Relaxed structures: Ia-3 Gd2O3(110) on Fm-3m Cs2SnCl6(110)

2 cells of Gd2O3(110) on 2 of Cs2SnCl6(110), with [001] along [001]; the film is strained by −4.0% and −4.0% in the plane and +3.5% along its normal. The learned potential PET-MAD placed the film on the substrate, for up to three pairs of terminations. DFT then relaxed up to 6 Å on each side of the interface, with the rest of the substrate held and the rest of the film rigid, and the same atoms of each slab alone.

The interface (60 Cl, 20 Cs, 80 Gd, 120 O and 10 Sn atoms), relaxed in r2SCAN+rVV10:
290
Lattice="0 10.2876 0 -14.5488 0 0 0 0 51.2" pbc="T T F"
Cl -9.037 0.003 6.694
Cl -1.762 0.003 6.694
Cl -12.791 10.284 6.694
Cl -5.516 10.284 6.694
Cl -7.274 2.454 8.421
Cl 0.001 2.454 8.421
Cs -10.909 7.818 8.448
Cl -7.28 7.829 8.415
Cs -3.635 7.818 8.448
Cl -0.006 7.829 8.415
Sn -7.276 10.285 8.356
Sn -0.002 10.285 8.356
Cs -10.91 2.467 8.457
Cs -3.636 2.467 8.457
Cl -12.834 10.283 10.145
Cl -8.991 10.285 10.145
Cl -5.56 10.283 10.145
Cl -1.716 10.285 10.145
Cl -12.631 5.147 10.302
Cl -9.194 5.141 10.3
Cl -5.357 5.147 10.302
Cl -1.92 5.141 10.3
Cs -14.547 2.559 12.045
Cs -7.273 2.559 12.045
Cs -14.547 7.729 12.045
Cs -7.272 7.729 12.045
Cl -10.918 2.695 12.055
Cl -3.643 2.695 12.055
Sn -10.911 5.145 12.061
Sn -3.637 5.145 12.061
Cl -10.91 7.597 12.056
Cl -3.635 7.597 12.056
Cl -12.645 5.144 13.792
Cl -9.178 5.144 13.792
Cl -5.371 5.144 13.792
Cl -1.904 5.144 13.792
Cl -12.815 0 13.962
Cl -9.008 0 13.962
Cl -5.541 0 13.962
Cl -1.734 0 13.962
Sn -7.274 0 15.695
Sn 0 0 15.695
Cl -7.274 2.452 15.695
Cl 0 2.452 15.695
Cs -10.912 2.572 15.695
Cs -3.637 2.572 15.695
Cs -10.912 7.716 15.695
Cs -3.637 7.716 15.695
Cl -7.274 7.836 15.695
Cl 0 7.836 15.695
Cl -12.815 0 17.429
Cl -9.008 0 17.429
Cl -5.541 0 17.429
Cl -1.734 0 17.429
Cl -12.645 5.144 17.599
Cl -9.178 5.144 17.599
Cl -5.371 5.144 17.599
Cl -1.904 5.144 17.599
Cs -7.282 2.572 19.347
Cs -0.011 2.556 19.298
Cl -10.917 2.694 19.318
Sn -10.912 5.146 19.337
Sn -3.644 5.144 19.336
Cs -0.005 7.68 19.322
Cl -3.644 2.698 19.351
Cl -10.901 7.583 19.371
Cl -3.659 7.588 19.363
Cs -7.281 7.743 19.378
Cl -12.642 5.133 21.089
Cl -9.19 5.116 21.099
Cl -5.387 5.132 21.086
Cl -1.927 5.149 21.094
Cl -12.84 10.189 21.085
Cl -1.732 10.217 21.099
Cl -9.033 0.025 21.25
Cl -5.582 0.105 21.334
Cl -0.029 2.432 22.82
Sn -0.008 10.255 22.849
Cs -11.026 2.435 22.861
Sn -7.358 0.062 23.043
Cs -3.634 2.594 23.029
Cl -0.062 7.794 23.025
Cl -7.397 2.543 23.101
Cs -3.737 7.633 23.099
Cl -7.275 7.912 23.053
Cs -10.861 7.59 23.225
Cl -1.951 0.054 24.401
Cl -12.775 0.009 24.471
Cl -9.186 0.101 24.67
Cl -5.572 0.213 24.736
Gd -9.034 3.599 26.617
O -7.241 4.849 26.647
O -11.039 7.12 26.603
O -3.781 2.017 26.687
O -11.024 2.634 26.692
O -0.409 2.688 26.652
O -7.649 7.807 26.67
Gd -1.752 8.749 26.706
O -3.722 7.76 26.785
Gd -5.679 3.264 26.864
Gd -13.001 3.452 26.93
Gd -12.939 8.412 26.874
Gd -5.707 8.614 26.924
O -14.486 9.953 26.933
O -4.185 4.831 27.035
O -0.355 7.164 27.004
O -7.671 2.089 27.087
Gd -9.544 8.778 27.135
O -11.441 9.948 27.137
Gd -2.299 3.632 27.177
Gd -7.642 6.203 28.346
Gd -0.387 1.093 28.451
O -9.447 4.632 28.502
O -12.932 4.956 28.459
O -5.669 10.107 28.474
Gd -11.066 1.161 28.645
Gd -3.832 6.285 28.642
O -2.213 9.822 28.567
O -9.14 0.042 28.721
O -1.884 5.205 28.733
Gd -11.108 6.239 28.71
Gd -3.861 1.113 28.753
O -13.055 2.244 28.766
O -5.804 7.359 28.787
O -5.523 2.695 29.002
O -9.343 7.566 29.049
O -12.764 7.788 29.01
Gd -7.318 1.19 29.1
O -2.105 2.462 29.081
Gd -0.035 6.327 29.075
Gd -12.722 3.702 30.485
Gd -5.466 8.828 30.481
O -11.329 10.063 30.541
O -0.086 0.243 30.58
O -10.808 2.479 30.621
O -4.061 4.91 30.556
O -7.364 5.387 30.558
O -3.54 7.61 30.615
Gd -2.053 4.01 30.742
Gd -9.293 4.101 30.735
Gd -9.327 9.13 30.721
Gd -2.035 9.228 30.754
O -3.987 0.204 30.88
O -7.794 2.485 30.878
O -0.008 4.863 30.916
O -11.239 5.361 30.853
O -0.512 7.626 30.858
O -7.295 9.998 30.923
Gd -5.866 3.738 31
Gd -13.13 8.873 30.986
Gd -11.323 1.19 32.436
O -1.982 2.467 32.373
Gd -4.049 6.333 32.436
O -9.257 7.611 32.373
O -13.075 2.687 32.475
O -5.801 7.83 32.475
O -5.515 2.187 32.617
O -12.789 7.331 32.617
Gd -7.481 1.144 32.698
Gd -0.207 1.146 32.697
Gd -7.482 6.29 32.697
Gd -0.207 6.288 32.698
O -9.45 0.104 32.781
O -2.176 5.248 32.781
O -9.162 4.748 32.919
O -1.888 9.892 32.919
Gd -3.64 1.102 32.959
O -5.71 4.968 33.021
Gd -10.915 6.246 32.959
O -12.984 10.112 33.021
Gd -1.81 3.718 34.393
Gd -9.084 8.862 34.393
O -11.023 2.096 34.525
O -7.689 2.577 34.498
O -3.748 7.24 34.525
O -0.414 7.721 34.498
O -14.451 4.97 34.556
O -7.177 10.114 34.556
Gd -12.933 3.359 34.66
Gd -5.657 3.431 34.656
Gd -5.659 8.502 34.66
Gd -12.931 8.575 34.656
O -0.295 2.081 34.796
O -3.626 2.566 34.817
O -11.415 4.968 34.763
O -7.57 7.225 34.796
O -10.901 7.71 34.817
O -4.141 10.112 34.763
Gd -9.51 3.729 34.926
Gd -2.235 8.872 34.926
O -5.61 4.961 36.297
O -12.885 10.105 36.297
Gd -7.688 1.108 36.353
O -2.169 4.746 36.393
Gd -0.413 6.252 36.353
O -9.444 9.89 36.393
O -1.879 0.11 36.545
O -9.154 5.254 36.545
Gd -11.117 1.145 36.619
Gd -3.845 1.149 36.62
Gd -11.119 6.293 36.62
Gd -3.843 6.289 36.619
O -5.812 2.184 36.697
O -13.086 7.328 36.697
O -12.792 2.688 36.847
O -5.518 7.832 36.847
Gd -14.547 1.182 36.885
O -9.352 2.474 36.941
Gd -7.273 6.326 36.885
O -2.077 7.618 36.941
Gd -5.453 3.709 38.314
Gd -12.727 8.853 38.314
O -7.394 0.208 38.443
O -11.339 4.872 38.422
O -0.119 5.352 38.443
O -4.064 10.015 38.422
O -3.548 2.468 38.478
O -10.823 7.612 38.478
Gd -9.307 4.006 38.582
Gd -2.03 4.076 38.579
Gd -9.304 9.22 38.579
Gd -2.033 9.15 38.582
O -11.214 0.197 38.715
O -0.511 2.462 38.684
O -7.274 4.857 38.742
O -3.94 5.34 38.715
O -7.786 7.606 38.684
O 0.001 10.001 38.742
Gd -13.154 3.716 38.846
Gd -5.88 8.86 38.846
Gd -4.062 1.185 40.241
O -9.271 2.459 40.159
Gd -11.336 6.328 40.241
O -1.996 7.603 40.159
O -5.818 2.67 40.265
O -13.092 7.814 40.265
O -12.793 2.171 40.431
O -5.519 7.315 40.431
Gd -7.484 1.136 40.486
Gd -0.216 1.153 40.486
Gd -7.491 6.296 40.486
Gd -0.209 6.28 40.486
O -2.185 0.115 40.553
O -9.46 5.259 40.553
Gd -10.908 1.098 40.732
Gd -3.634 6.242 40.732
O -1.875 4.753 40.753
O -12.993 4.942 40.829
O -9.15 9.897 40.753
O -5.719 10.086 40.829
Gd -9.094 3.756 42.155
Gd -1.82 8.9 42.155
O -3.743 2.125 42.28
O -0.443 2.56 42.29
O -7.18 4.955 42.266
O -11.018 7.269 42.28
O -7.718 7.704 42.29
O -14.454 10.098 42.266
Gd -5.658 3.385 42.44
Gd -12.932 8.529 42.44
O -7.583 2.096 42.533
Gd -12.969 3.406 42.491
O -0.308 7.24 42.533
Gd -5.695 8.55 42.491
O -10.915 2.57 42.556
O -4.122 4.982 42.565
O -3.64 7.714 42.556
O -11.397 10.126 42.565
Gd -2.204 3.763 42.848
Gd -9.478 8.906 42.848
Gd -0.486 1.129 44.025
O -9.487 4.79 44.031
O -12.945 5.002 43.971
Gd -7.761 6.273 44.025
O -2.212 9.934 44.031
O -5.671 10.145 43.971
Gd -11.114 1.215 44.179
Gd -3.821 1.166 44.243
Gd -11.096 6.31 44.243
Gd -3.839 6.359 44.179
O -9.162 0.29 44.38
Gd -7.192 1.203 44.441
O -13.079 1.923 44.405
O -1.887 5.434 44.38
Gd -14.466 6.347 44.441
O -5.804 7.067 44.405
O -5.57 2.648 44.535
O -12.845 7.792 44.535
O -2.105 2.421 44.588
O -9.379 7.565 44.588

The strained slab of Ia-3 Gd2O3(110) alone (80 Gd and 120 O atoms), relaxed in r2SCAN+rVV10:
200
Lattice="0 10.2876 0 -14.5488 0 0 0 0 32" pbc="T T F"
O -0.395 2.716 6.949
Gd -9.057 3.619 6.948
O -7.669 7.86 6.949
Gd -1.783 8.763 6.948
O -3.811 1.982 7.008
O -7.254 4.855 6.989
O -11.085 7.126 7.008
O -14.529 9.999 6.989
O -11.001 2.641 7.169
Gd -5.674 3.278 7.178
O -3.726 7.785 7.169
Gd -12.949 8.422 7.178
O -7.673 2.071 7.323
Gd -12.981 3.465 7.251
O -0.399 7.215 7.323
Gd -5.706 8.609 7.251
Gd -2.317 3.62 7.448
O -4.197 4.822 7.4
Gd -9.592 8.764 7.448
O -11.471 9.966 7.4
Gd -0.388 1.074 8.663
Gd -7.662 6.218 8.663
O -9.451 4.668 8.829
O -12.951 4.969 8.775
O -2.177 9.812 8.829
O -5.677 10.113 8.775
O -9.162 0.043 9.02
Gd -11.098 1.147 8.964
O -1.888 5.187 9.02
Gd -3.824 6.291 8.964
Gd -3.86 1.113 9.063
O -13.09 2.234 9.076
Gd -11.134 6.256 9.063
O -5.816 7.378 9.076
O -5.534 2.678 9.309
O -12.809 7.822 9.309
Gd -7.337 1.189 9.382
O -2.082 2.441 9.356
Gd -0.063 6.333 9.382
O -9.357 7.585 9.356
Gd -12.745 3.691 10.792
Gd -5.47 8.834 10.792
O -0.095 0.247 10.857
O -10.822 2.473 10.925
O -4.062 4.899 10.866
O -7.369 5.391 10.857
O -3.548 7.617 10.925
O -11.337 10.043 10.866
Gd -2.056 3.994 11.034
Gd -9.307 4.093 11.044
Gd -9.33 9.137 11.034
Gd -2.033 9.237 11.044
O -3.986 0.197 11.182
O -7.804 2.481 11.17
O -0.024 4.864 11.216
O -11.261 5.341 11.182
O -0.529 7.625 11.17
O -7.298 10.007 11.216
Gd -5.876 3.735 11.302
Gd -13.15 8.879 11.302
Gd -11.331 1.187 12.741
O -1.991 2.464 12.679
Gd -4.057 6.331 12.741
O -9.265 7.608 12.679
O -13.084 2.684 12.78
O -5.809 7.828 12.78
O -5.523 2.185 12.923
O -12.798 7.328 12.923
Gd -7.489 1.142 13.004
Gd -0.216 1.144 13.003
Gd -7.49 6.288 13.003
Gd -0.215 6.285 13.004
O -9.459 0.102 13.086
O -2.184 5.246 13.086
O -9.171 4.746 13.225
O -1.896 9.889 13.225
Gd -3.648 1.1 13.265
O -5.718 4.966 13.327
Gd -10.923 6.244 13.265
O -12.992 10.11 13.327
Gd -1.818 3.716 14.699
Gd -9.093 8.859 14.699
O -11.031 2.094 14.83
O -7.697 2.575 14.804
O -3.757 7.238 14.83
O -0.422 7.718 14.804
O -14.459 4.968 14.861
O -7.185 10.111 14.861
Gd -12.941 3.356 14.966
Gd -5.665 3.429 14.962
Gd -5.667 8.5 14.966
Gd -12.939 8.573 14.962
O -0.303 2.079 15.102
O -3.634 2.564 15.123
O -11.424 4.965 15.069
O -7.578 7.222 15.102
O -10.909 7.708 15.123
O -4.149 10.109 15.069
Gd -9.518 3.726 15.231
Gd -2.244 8.87 15.231
O -5.619 4.958 16.602
O -12.893 10.102 16.602
Gd -7.696 1.106 16.659
O -2.178 4.744 16.698
Gd -0.422 6.25 16.659
O -9.452 9.888 16.698
O -1.888 0.108 16.851
Gd -11.125 1.143 16.925
Gd -3.853 1.147 16.926
O -9.162 5.252 16.851
Gd -11.127 6.291 16.926
Gd -3.851 6.287 16.925
O -5.82 2.182 17.003
O -13.095 7.325 17.003
Gd -0.007 1.18 17.191
O -9.36 2.472 17.247
O -12.801 2.686 17.153
Gd -7.281 6.324 17.191
O -2.086 7.616 17.247
O -5.526 7.829 17.153
Gd -5.461 3.707 18.62
Gd -12.735 8.851 18.62
O -7.402 0.206 18.749
O -11.347 4.869 18.728
O -0.128 5.35 18.749
O -4.073 10.013 18.728
O -3.557 2.466 18.783
O -10.831 7.61 18.783
Gd -9.315 4.004 18.887
Gd -2.038 4.074 18.885
Gd -2.041 9.148 18.887
Gd -9.313 9.217 18.885
O -11.223 0.194 19.021
O -0.52 2.46 18.99
O -7.282 4.855 19.048
O -3.948 5.338 19.021
O -7.794 7.604 18.99
O -0.008 9.999 19.048
Gd -13.163 3.714 19.152
Gd -5.888 8.857 19.152
Gd -4.07 1.182 20.547
O -9.279 2.457 20.465
Gd -11.344 6.326 20.547
O -2.005 7.6 20.465
O -5.826 2.668 20.571
O -13.1 7.812 20.571
O -12.801 2.169 20.737
O -5.527 7.313 20.737
Gd -7.492 1.134 20.792
Gd -0.225 1.15 20.792
Gd -7.499 6.294 20.792
Gd -0.217 6.278 20.792
O -2.193 0.113 20.859
O -9.468 5.256 20.859
Gd -10.917 1.096 21.038
Gd -3.642 6.239 21.038
O -1.884 4.751 21.059
O -13.002 4.94 21.135
O -9.158 9.895 21.059
O -5.727 10.084 21.135
Gd -9.103 3.753 22.46
Gd -1.828 8.897 22.46
O -3.752 2.123 22.585
O -0.452 2.558 22.596
O -7.188 4.952 22.571
O -11.026 7.266 22.585
O -7.726 7.702 22.596
O -14.462 10.096 22.571
Gd -5.666 3.383 22.745
Gd -12.94 8.527 22.745
O -7.591 2.094 22.839
Gd -12.978 3.404 22.797
O -0.317 7.238 22.839
Gd -5.703 8.548 22.797
O -10.923 2.568 22.862
O -4.13 4.98 22.871
O -3.649 7.712 22.862
O -11.405 10.123 22.871
Gd -2.212 3.76 23.154
Gd -9.487 8.904 23.154
Gd -0.495 1.127 24.331
O -9.495 4.788 24.337
O -12.954 4.999 24.276
Gd -7.769 6.27 24.331
O -2.22 9.932 24.337
O -5.679 10.143 24.276
Gd -11.122 1.213 24.485
Gd -3.83 1.164 24.549
Gd -11.104 6.307 24.549
Gd -3.848 6.357 24.485
O -9.17 0.288 24.686
Gd -7.2 1.201 24.746
O -13.087 1.921 24.71
O -1.895 5.432 24.686
Gd -14.474 6.345 24.746
O -5.813 7.064 24.71
O -5.579 2.646 24.841
O -12.853 7.79 24.841
O -2.113 2.419 24.894
O -9.387 7.563 24.894

The interface (60 Cl, 20 Cs, 80 Gd, 120 O and 10 Sn atoms), relaxed in r2SCAN+rVV10:
290
Lattice="0 10.2876 0 -14.5488 0 0 0 0 51.2" pbc="T T F"
Cl -9.037 0.003 6.591
Cl -1.762 0.003 6.591
Cl -12.791 10.284 6.592
Cl -5.516 10.284 6.592
Cl -7.274 2.454 8.318
Cl 0.001 2.454 8.318
Cs -10.909 7.818 8.345
Cl -7.28 7.829 8.312
Cs -3.635 7.818 8.345
Cl -0.006 7.829 8.312
Sn -7.276 10.285 8.253
Sn -0.002 10.285 8.253
Cs -10.91 2.467 8.354
Cs -3.636 2.467 8.354
Cl -12.834 10.283 10.043
Cl -8.991 10.285 10.042
Cl -5.56 10.283 10.043
Cl -1.716 10.285 10.042
Cl -12.631 5.147 10.2
Cl -9.194 5.141 10.198
Cl -5.357 5.147 10.2
Cl -1.92 5.141 10.198
Cs -14.547 2.559 11.942
Cs -7.273 2.559 11.942
Cs -14.547 7.729 11.942
Cs -7.272 7.729 11.942
Cl -10.918 2.695 11.953
Cl -3.643 2.695 11.953
Sn -10.911 5.145 11.958
Sn -3.637 5.145 11.958
Cl -10.91 7.597 11.954
Cl -3.635 7.597 11.954
Cl -12.645 5.144 13.689
Cl -9.178 5.144 13.689
Cl -5.371 5.144 13.689
Cl -1.904 5.144 13.689
Cl -12.815 0 13.859
Cl -9.008 0 13.859
Cl -5.541 0 13.859
Cl -1.734 0 13.859
Sn -7.274 0 15.593
Sn 0 0 15.593
Cl -7.274 2.452 15.593
Cl 0 2.452 15.593
Cs -10.912 2.572 15.593
Cs -3.637 2.572 15.593
Cs -10.912 7.716 15.593
Cs -3.637 7.716 15.593
Cl -7.274 7.836 15.593
Cl 0 7.836 15.593
Cl -12.815 0 17.326
Cl -9.008 0 17.326
Cl -5.541 0 17.326
Cl -1.734 0 17.326
Cl -12.645 5.144 17.496
Cl -9.178 5.144 17.496
Cl -5.371 5.144 17.496
Cl -1.904 5.144 17.496
Cs -7.238 2.569 19.247
Cs -0.036 2.616 19.169
Cl -10.905 2.706 19.198
Cl -3.643 2.69 19.232
Sn -3.641 5.115 19.238
Sn -10.908 5.162 19.233
Cl -3.647 7.577 19.192
Cs -14.539 7.684 19.165
Cs -7.286 7.703 19.213
Cl -10.908 7.591 19.267
Cl -12.841 0.03 20.914
Cl -1.778 0.009 20.92
Cl -12.63 5.131 20.993
Cl -9.184 5.129 20.998
Cl -5.365 5.15 20.997
Cl -1.916 5.156 20.984
Cl -8.986 10.262 21.092
Cl -5.533 10.276 21.111
Sn -0.047 0.037 22.604
Cs -10.889 2.483 22.643
Cs -3.614 7.811 22.627
Cl -0.048 2.462 22.737
Cl -0.003 7.881 22.71
Cl -7.303 7.781 22.826
Sn -7.257 10.235 22.825
Cl -7.247 2.384 22.942
Cs -10.982 7.508 23.519
Cs -3.73 3.026 24.103
Cl -12.736 0.032 24.252
Cl -1.823 10.248 24.33
Cl -5.486 10.075 24.535
Cl -9.128 10.22 24.453
O -3.698 1.96 26.72
O -3.842 4.966 26.688
O -10.939 7.088 26.675
Gd -13.126 0.832 26.913
O -0.27 2.274 26.882
Gd -5.811 6.003 26.874
O -14.51 6.674 26.915
O -7.522 7.386 26.858
O -7.226 1.601 27.049
Gd -1.938 0.667 27.126
Gd -9.203 5.812 27.146
O -11.184 10.124 27.115
Gd -9.193 0.789 27.185
Gd -1.958 6.036 27.184
Gd -5.328 0.623 27.338
O -10.842 4.261 27.296
O -7.268 4.609 27.432
Gd -12.592 5.794 27.356
O -3.544 9.402 27.363
O -0.053 9.767 27.535
Gd -3.588 3.331 28.484
Gd -10.842 8.457 28.541
O -1.702 4.597 28.784
O -8.91 9.682 28.838
O -12.756 1.687 28.909
O -9.389 2.123 28.886
Gd -7.33 2.98 28.939
O -5.412 6.748 28.857
O -2.1 7.289 28.908
Gd -0.152 2.965 28.984
Gd -7.394 8.067 28.986
Gd -0.05 8.137 28.982
O -2.1 1.699 29.133
O -5.304 2.091 29.116
O -9.327 6.763 29.116
O -12.59 7.219 29.098
O -13.152 4.542 29.166
O -5.87 9.656 29.172
Gd -11.225 3.302 29.284
Gd -3.944 8.46 29.316
O -7.345 4.522 30.647
Gd -9.395 0.64 30.711
O -3.896 4.273 30.693
Gd -2.122 5.779 30.716
O -11.177 9.412 30.698
O -0.077 9.663 30.654
O -10.857 4.797 30.917
O -3.586 9.947 30.93
Gd -12.836 0.707 30.969
Gd -5.542 0.74 30.973
O -7.518 1.759 31.032
Gd -5.553 5.828 30.978
Gd -12.813 5.869 30.983
O -0.239 6.896 31.038
Gd -1.725 0.777 31.227
O -14.515 2.278 31.192
Gd -8.991 5.9 31.238
O -7.223 7.41 31.183
O -11.032 2.014 31.31
O -3.755 7.151 31.316
Gd -7.162 3.281 32.671
Gd -14.437 8.425 32.671
O -5.258 2.039 32.835
O -13.049 4.443 32.779
O -1.829 4.923 32.8
O -12.532 7.183 32.835
O -5.774 9.587 32.779
O -9.103 10.067 32.8
Gd -11.017 3.577 32.938
Gd -3.74 3.647 32.936
Gd -3.742 8.721 32.938
Gd -11.014 8.791 32.936
O -2.221 2.034 33.041
O -9.495 7.178 33.041
O -8.983 4.428 33.099
O -5.65 4.912 33.072
O -1.709 9.572 33.099
O -12.924 10.055 33.072
Gd -0.315 3.287 33.203
Gd -7.59 8.431 33.203
Gd -5.758 0.761 34.637
O -10.966 2.038 34.574
Gd -13.033 5.905 34.637
O -3.692 7.182 34.574
O -7.511 2.258 34.676
O -0.236 7.402 34.676
O -14.499 1.758 34.818
O -7.225 6.902 34.818
Gd -9.191 0.718 34.898
Gd -1.916 0.715 34.899
Gd -9.191 5.859 34.899
Gd -1.917 5.861 34.898
O -11.16 4.82 34.981
O -3.886 9.963 34.981
O -3.598 4.319 35.12
O -10.872 9.463 35.12
Gd -12.624 0.674 35.16
O -0.145 4.54 35.222
Gd -5.35 5.817 35.16
O -7.419 9.684 35.222
Gd -10.794 3.289 36.594
Gd -3.52 8.433 36.594
O -5.458 1.667 36.725
O -2.124 2.148 36.699
O -12.733 6.811 36.725
O -9.398 7.292 36.699
O -8.886 4.541 36.757
O -1.612 9.685 36.757
Gd -7.368 2.93 36.861
Gd -0.092 3.002 36.857
Gd -7.366 8.146 36.857
Gd -0.094 8.074 36.861
O -9.279 1.652 36.997
O -12.61 2.138 37.018
O -5.851 4.539 36.964
O -2.005 6.796 36.997
O -5.336 7.282 37.018
O -13.125 9.683 36.964
Gd -3.945 3.3 37.127
Gd -11.219 8.444 37.127
O -0.046 4.532 38.498
O -7.32 9.676 38.498
Gd -2.123 0.68 38.554
O -11.153 4.317 38.594
Gd -9.397 5.824 38.554
O -3.879 9.461 38.594
O -3.589 4.825 38.746
O -10.864 9.969 38.746
Gd -12.829 0.721 38.821
Gd -5.552 0.717 38.82
Gd -12.827 5.86 38.82
Gd -5.554 5.864 38.821
O -0.247 1.755 38.898
O -7.522 6.899 38.898
O -7.228 2.259 39.048
O -14.502 7.403 39.048
Gd -8.982 0.753 39.086
O -3.787 2.046 39.142
Gd -1.708 5.897 39.086
O -11.061 7.189 39.142
Gd -14.431 3.309 40.472
Gd -7.157 8.453 40.472
O -12.51 2.056 40.613
O -5.766 4.427 40.56
O -9.078 4.897 40.578
O -5.236 7.199 40.613
O -13.04 9.571 40.56
O -1.804 10.04 40.578
Gd -3.719 3.589 40.736
Gd -11.009 3.653 40.726
Gd -10.993 8.732 40.736
Gd -3.735 8.797 40.726
O -9.497 2.053 40.85
O -1.696 4.457 40.898
O -12.925 4.944 40.91
O -2.222 7.197 40.85
O -8.971 9.601 40.898
O -5.65 10.087 40.91
Gd -7.589 3.277 40.973
Gd -0.315 8.42 40.973
Gd -13.008 0.743 42.37
O -3.667 2.027 42.361
O -0.237 2.216 42.39
Gd -5.733 5.887 42.37
O -10.941 7.171 42.361
O -7.512 7.36 42.39
O -7.229 1.767 42.626
O -14.503 6.911 42.626
Gd -1.909 0.698 42.672
O -3.885 4.799 42.711
Gd -9.183 5.842 42.672
O -11.16 9.943 42.711
Gd -9.214 0.708 42.756
Gd -1.94 5.852 42.756
O -10.857 4.293 42.889
O -3.583 9.437 42.889
Gd -5.357 0.673 43.04
O -7.399 4.533 42.972
Gd -12.632 5.817 43.04
O -0.125 9.677 42.972
Gd -3.439 3.2 44.248
Gd -10.714 8.344 44.248
O -1.591 4.404 44.299
O -8.865 9.548 44.299
O -12.702 1.662 44.364
Gd -7.347 2.994 44.426
O -5.428 6.806 44.364
Gd -0.073 8.138 44.426
O -9.347 2.24 44.514
Gd -0.102 2.893 44.477
O -2.072 7.384 44.514
Gd -7.376 8.036 44.477
O -1.934 1.612 44.672
O -5.367 2.348 44.719
Gd -11.295 3.176 44.691
O -13.053 4.435 44.667
O -9.208 6.756 44.672
O -12.641 7.492 44.719
Gd -4.02 8.319 44.691
O -5.779 9.579 44.667
